Relaxed structures from a DFT study of the ligand transfer F* + SiCl4 → Cl* + SiFCl3, which hands Cl to a top Zr atom (originally bonded to 6 F) on β-ZrF4(-111)

They can include metastable forms and reference structures, such as a clean host or a free molecule. Learned potentials proposed many of the starting structures, and made any amorphous part.

A slab (Cl4F108SiZr27), relaxed in r2SCAN+rVV10 with the first 40 atoms held:
140
Lattice="12.5928 0 0 -5.6259 14.2797 0 0 0 27.5" pbc="T T F"
F 6.562 5.092 6
F 6.148 13.282 6.017
F -0.37 8.184 6.238
F 1.135 10.67 6.421
F 6.27 8.835 6.526
F -0.159 4.394 6.559
F 0.443 13.901 6.705
F 3.51 0.959 6.776
F 0.489 1.557 6.794
F 4.364 11.042 6.801
F -3.847 11.376 6.829
F 8.179 2.036 6.931
F 2.119 6.652 6.933
F -2.265 6.295 7.135
F 5.268 2.695 7.272
Zr 12.093 0.12 7.498
Zr 0.02 9.569 7.461
F -1.667 10.677 7.642
F 10.385 1.208 7.726
Zr 5.885 4.556 7.659
F 4.163 5.598 7.713
Zr 5.387 9.849 7.846
Zr 4.942 0.502 7.925
Zr -1.109 5.087 8.024
F 9.955 3.728 8.215
F 3.912 8.376 8.154
F -2.123 13.208 8.306
F -4.617 13.315 8.34
F 6.993 10.913 8.529
F 7.528 3.866 8.616
F 1.436 8.527 8.563
Zr -3.421 11.593 8.655
F 5.202 13.104 8.728
Zr 8.681 2.07 8.759
F 0.542 6.084 8.799
Zr 2.582 6.747 8.757
F -1.248 8.412 8.835
F 6.688 1.378 8.873
F 6.454 6.139 8.859
F 0.396 10.797 9.154
F 6.276 8.591 9.334
F -0.28 3.62 9.372
F -3.408 9.603 9.399
F 8.813 0.097 9.465
F -0.176 0.946 9.477
F 4.4 10.832 9.534
F 0.048 13.424 9.48
F 4.043 1.566 9.568
F 5.011 3.99 9.567
F 2.641 4.79 9.676
F -1.963 6.072 9.757
F 4.332 6.815 10.073
F 8.291 7.264 10.135
F 10.353 2.161 10.173
F -1.764 11.543 10.17
F 2.15 12.144 10.177
F 1.727 2.491 10.366
Zr -2.419 7.99 10.412
Zr 4.076 12.691 10.381
F -4.27 12.051 10.612
Zr 6.247 7.137 10.72
F 7.934 2.634 10.814
Zr 3.613 3.169 10.766
F 1.869 7.259 10.805
Zr 0.133 11.918 10.835
Zr -0.318 2.31 10.956
F -0.486 7.888 11.14
F 5.959 12.77 11.117
F 6.797 5.162 11.232
F 0.821 9.943 11.424
F 5.585 2.817 11.647
F 5.653 8.986 11.602
F -0.865 4.256 11.717
F -2.532 9.356 11.833
F 0.302 0.486 11.875
F -0.517 13.773 11.875
F 3.737 14.07 11.897
F 4.013 11.326 11.989
F 9.217 4.311 12.132
F 3.507 4.626 12.142
F -2.547 6.711 12.13
F 3.455 1.715 12.193
F 3.129 8.94 12.187
F -3.103 13.631 12.328
F 5.047 6.67 12.422
F 7.462 7.388 12.41
F 10.871 1.937 12.511
Zr 7.275 3.618 12.496
Zr 1.074 8.192 12.483
F -0.983 11.381 12.513
F 1.448 12.143 12.49
Zr -5.03 12.769 12.518
F 0.905 2.805 12.636
F 6.291 11.143 13.116
F -3.768 11.165 13.069
F -0.126 6.512 13.172
Zr -1.77 5.157 13.32
Zr 4.732 9.732 13.263
F 8.17 2.009 13.423
F 2.326 6.725 13.385
Zr 4.099 0.055 13.558
F -0.711 8.89 13.555
F 5.591 13.562 13.576
F 5.533 4.242 13.655
Zr 9.915 0.717 13.866
F 7.779 5.177 13.852
F 1.599 9.681 13.928
Zr 4.062 5.751 14.038
Zr -2.107 10.386 13.992
F 5.166 1.538 14.145
F 9.112 8.747 14.105
F 6.462 8.894 14.227
F 4.103 8.175 14.348
F -4.705 13.252 14.325
F 2.897 13.501 14.281
F 10.112 3.696 14.378
F 2.719 4.047 14.403
F -0.103 4.373 14.447
F -2.128 12.585 14.423
F 0.262 13.388 14.36
F 2.478 1.177 14.483
Zr 7.784 7.232 14.509
F 3.647 10.968 14.489
F -0.481 1.566 14.647
F 9.795 6.369 14.637
Zr 1.592 11.782 14.552
Zr 1.134 2.722 14.735
F 5.894 6.437 14.854
F -0.233 10.968 14.951
F 9.758 1.082 15.698
F 3.559 5.964 15.838
F -2.581 10.363 15.813
F 7.9 7.456 16.365
F 1.901 11.973 16.394
F 1.191 2.887 16.608
Cl 7.105 1.231 16.919
Cl -1.58 14.25 16.862
Cl 4.491 3.254 17.051
Si 5.23 1.458 17.612
Cl 5.202 1.315 19.622

A slab (Cl4F108SiZr27), relaxed in r2SCAN+rVV10 with the first 40 atoms held:
140
Lattice="12.5928 0 0 -5.6259 14.2797 0 0 0 27.5" pbc="T T F"
F 6.562 5.092 6
F 6.148 13.282 6.017
F -0.37 8.184 6.238
F 1.135 10.67 6.421
F 6.27 8.835 6.526
F -0.159 4.394 6.559
F 0.443 13.901 6.705
F 3.51 0.959 6.776
F 0.489 1.557 6.794
F 4.364 11.042 6.801
F -3.847 11.376 6.829
F 8.179 2.036 6.931
F 2.119 6.652 6.933
F -2.265 6.295 7.135
F 5.268 2.695 7.272
Zr 12.093 0.12 7.498
Zr 0.02 9.569 7.461
F -1.667 10.677 7.642
F 10.385 1.208 7.726
Zr 5.885 4.556 7.659
F 4.163 5.598 7.713
Zr 5.387 9.849 7.846
Zr 4.942 0.502 7.925
Zr -1.109 5.087 8.024
F 9.955 3.728 8.215
F 3.912 8.376 8.154
F -2.123 13.208 8.306
F -4.617 13.315 8.34
F 6.993 10.913 8.529
F 7.528 3.866 8.616
F 1.436 8.527 8.563
Zr -3.421 11.593 8.655
F 5.202 13.104 8.728
Zr 8.681 2.07 8.759
F 0.542 6.084 8.799
Zr 2.582 6.747 8.757
F -1.248 8.412 8.835
F 6.688 1.378 8.873
F 6.454 6.139 8.859
F 0.396 10.797 9.154
F 6.277 8.595 9.336
F -0.283 3.621 9.375
F -3.406 9.604 9.397
F 8.81 0.094 9.459
F -0.173 0.95 9.476
F 4.398 10.832 9.533
F 0.053 13.413 9.464
F 4.045 1.563 9.573
F 5.014 3.989 9.571
F 2.644 4.79 9.678
F -1.963 6.071 9.757
F 4.332 6.816 10.07
F 8.294 7.266 10.129
F 10.353 2.157 10.178
F -1.764 11.546 10.175
F 2.149 12.14 10.183
F 1.728 2.494 10.368
Zr -2.418 7.991 10.414
Zr 4.075 12.692 10.381
F -4.274 12.042 10.613
Zr 6.249 7.137 10.717
F 7.935 2.636 10.807
Zr 3.614 3.171 10.767
F 1.871 7.26 10.807
Zr 0.132 11.919 10.835
Zr -0.318 2.311 10.96
F -0.485 7.868 11.144
F 5.957 12.765 11.115
F 6.818 5.163 11.217
F 0.783 9.942 11.425
F 5.637 8.979 11.604
F 5.586 2.813 11.656
F -0.845 4.261 11.725
F -2.518 9.366 11.826
F -0.492 13.796 11.846
F 0.295 0.481 11.873
F 3.745 14.079 11.888
F 4.016 11.324 11.991
F 9.236 4.299 12.129
F 3.504 4.619 12.149
F -2.548 6.708 12.133
F 3.452 1.715 12.199
F 3.12 8.941 12.188
F -3.105 13.621 12.314
F 5.063 6.641 12.408
F 7.468 7.402 12.403
F 10.877 1.945 12.522
Zr 7.285 3.626 12.487
Zr 1.071 8.189 12.484
F -1 11.432 12.536
F 1.443 12.139 12.493
Zr 7.555 12.767 12.516
F 0.914 2.785 12.642
F 6.291 11.139 13.114
F -3.757 11.18 13.084
F -0.131 6.524 13.198
Zr -1.764 5.155 13.326
Zr 4.729 9.73 13.267
F 8.163 2.011 13.411
F 2.319 6.712 13.389
Zr 4.103 0.046 13.524
F -0.72 8.902 13.561
F 5.584 13.562 13.581
F 5.545 4.241 13.656
F 7.794 5.188 13.833
Zr 9.908 0.72 13.872
F 1.58 9.695 13.897
Zr 4.067 5.752 14.04
Zr -2.104 10.399 14.008
F 9.121 8.759 14.099
F 5.099 1.52 14.227
F 6.464 8.897 14.216
F 4.113 8.129 14.309
F -4.714 13.258 14.318
F 2.898 13.494 14.256
F 10.107 3.708 14.392
F 2.734 4.031 14.415
F -0.095 4.356 14.438
F 0.261 13.393 14.355
F 2.487 1.146 14.523
Zr 7.794 7.24 14.501
F 3.631 10.958 14.486
F -2.129 12.647 14.482
F 9.803 6.377 14.641
Zr 1.591 11.785 14.557
F -0.489 1.564 14.674
Zr 1.146 2.702 14.739
F 5.913 6.439 14.844
F -0.236 10.977 14.969
F 9.684 1.106 15.689
F -2.594 10.377 15.822
F 3.611 5.929 15.855
F 7.905 7.488 16.355
F 1.921 12.043 16.388
F 1.225 2.911 16.605
Cl 1.902 8.705 16.822
Cl 5.115 9.498 17.115
Si 3.431 8.993 18.129
Cl 3.758 7.287 19.15
Cl 2.945 10.486 19.39

A slab (Cl4F108SiZr27), relaxed in r2SCAN+rVV10 with the first 40 atoms held:
140
Lattice="12.5928 0 0 -5.6259 14.2797 0 0 0 27.5" pbc="T T F"
F 6.562 5.092 6
F 6.148 13.282 6.017
F -0.37 8.184 6.238
F 1.135 10.67 6.421
F 6.27 8.835 6.526
F -0.159 4.394 6.559
F 0.443 13.901 6.705
F 3.51 0.959 6.776
F 0.489 1.557 6.794
F 4.364 11.042 6.801
F -3.847 11.376 6.829
F 8.179 2.036 6.931
F 2.119 6.652 6.933
F -2.265 6.295 7.135
F 5.268 2.695 7.272
Zr 12.093 0.12 7.498
Zr 0.02 9.569 7.461
F -1.667 10.677 7.642
F 10.385 1.208 7.726
Zr 5.885 4.556 7.659
F 4.163 5.598 7.713
Zr 5.387 9.849 7.846
Zr 4.942 0.502 7.925
Zr -1.109 5.087 8.024
F 9.955 3.728 8.215
F 3.912 8.376 8.154
F -2.123 13.208 8.306
F -4.617 13.315 8.34
F 6.993 10.913 8.529
F 7.528 3.866 8.616
F 1.436 8.527 8.563
Zr -3.421 11.593 8.655
F 5.202 13.104 8.728
Zr 8.681 2.07 8.759
F 0.542 6.084 8.799
Zr 2.582 6.747 8.757
F -1.248 8.412 8.835
F 6.688 1.378 8.873
F 6.454 6.139 8.859
F 0.396 10.797 9.154
F 6.275 8.591 9.333
F -0.281 3.62 9.373
F -3.407 9.603 9.4
F 8.814 0.097 9.465
F -0.176 0.945 9.478
F 4.399 10.832 9.533
F 0.045 13.425 9.482
F 4.042 1.566 9.567
F 5.011 3.989 9.567
F 2.64 4.79 9.674
F -1.964 6.072 9.757
F 4.332 6.815 10.073
F 8.289 7.265 10.136
F 10.352 2.161 10.173
F -1.764 11.544 10.17
F 2.148 12.145 10.178
F 1.727 2.491 10.366
Zr -2.419 7.99 10.412
Zr 4.076 12.691 10.381
F -4.271 12.052 10.612
Zr 6.246 7.138 10.721
F 7.934 2.634 10.815
Zr 3.613 3.169 10.766
F 1.869 7.257 10.806
Zr 0.134 11.918 10.835
Zr -0.317 2.309 10.957
F -0.486 7.888 11.14
F 5.957 12.773 11.118
F 6.794 5.163 11.233
F 0.823 9.941 11.423
F 5.584 2.817 11.647
F 5.657 8.988 11.601
F -0.867 4.254 11.718
F -2.531 9.356 11.834
F 0.304 0.486 11.876
F -0.516 13.771 11.879
F 3.732 14.067 11.899
F 4.014 11.324 11.986
F 9.215 4.313 12.133
F 3.508 4.628 12.14
F -2.547 6.711 12.13
F 3.455 1.715 12.192
F 3.131 8.938 12.185
F -3.101 13.63 12.328
F 5.045 6.675 12.423
F 7.462 7.385 12.412
F 10.871 1.933 12.512
Zr 7.274 3.619 12.495
Zr 1.075 8.192 12.482
F -0.981 11.376 12.512
F 1.449 12.14 12.492
Zr -5.03 12.769 12.519
F 0.904 2.806 12.636
F 6.29 11.146 13.118
F -3.77 11.163 13.068
F -0.127 6.509 13.171
Zr -1.769 5.158 13.32
Zr 4.732 9.733 13.263
F 8.168 2.01 13.423
F 2.325 6.726 13.386
Zr 4.098 0.054 13.561
F -0.71 8.887 13.554
F 5.591 13.566 13.578
F 5.532 4.243 13.656
Zr 9.909 0.716 13.866
F 7.778 5.176 13.855
F 1.599 9.679 13.928
Zr 4.061 5.751 14.038
Zr -2.108 10.384 13.991
F 5.171 1.536 14.141
F 9.111 8.746 14.105
F 6.462 8.894 14.227
F -4.703 13.253 14.325
F 2.894 13.501 14.285
F 10.113 3.695 14.376
F 2.719 4.05 14.402
F 4.101 8.181 14.353
F -2.128 12.579 14.42
F 0.261 13.384 14.365
F 2.478 1.18 14.479
F -0.103 4.374 14.451
Zr 7.783 7.231 14.51
F 3.647 10.969 14.485
F 9.795 6.369 14.638
Zr 1.591 11.778 14.553
F -0.478 1.569 14.653
Zr 1.133 2.724 14.737
F 5.893 6.438 14.855
F -0.233 10.964 14.952
F 9.756 1.083 15.698
F 3.557 5.965 15.837
F -2.58 10.359 15.813
F 7.901 7.449 16.367
F 1.91 11.955 16.396
F 1.203 2.881 16.61
Cl -1.586 14.249 16.844
Cl 7.099 1.23 16.923
Cl 4.488 3.256 17.039
Si 5.22 1.457 17.604
Cl 5.17 1.313 19.612
